Relaxed crystal structures

Ti6Re5Sn (Immm), relaxed in r2SCAN:
{"group": "Immm", "cell": {"a": 4.421, "b": 6.348, "c": 13.27}, "sites": [["Ti", "4g", 0, 0.2289, 0], ["Ti", "8l", 0, 0.2597, 0.3271], ["Re", "2b", 0, 0.5, 0.5], ["Re", "4i", 0, 0, 0.1677], ["Re", "4j", 0.5, 0, 0.3379], ["Sn", "2c", 0.5, 0.5, 0]]}

Ti6SnSb (Pm-3), relaxed in r2SCAN:
{"group": "Pm-3", "cell": {"a": 5.25}, "sites": [["Ti", "6f", 0.2489, 0, 0.5], ["Sn", "1a", 0, 0, 0], ["Sb", "1b", 0.5, 0.5, 0.5]]}

Ti6SnSb (Pm-3), relaxed in PBEsol:
{"group": "Pm-3", "cell": {"a": 5.164}, "sites": [["Ti", "6f", 0.2496, 0, 0.5], ["Sn", "1a", 0, 0, 0], ["Sb", "1b", 0.5, 0.5, 0.5]]}

Ti3MoNi (R3m), relaxed in r2SCAN:
{"group": "R3m", "cell": {"a": 4.314, "c": 13.946}, "sites": [["Ni", "3a", 0, 0, 0], ["Mo", "3a", 0, 0, 0.1987], ["Ti", "3a", 0, 0, 0.3863], ["Ti", "3a", 0, 0, 0.5917], ["Ti", "3a", 0, 0, 0.8057]]}
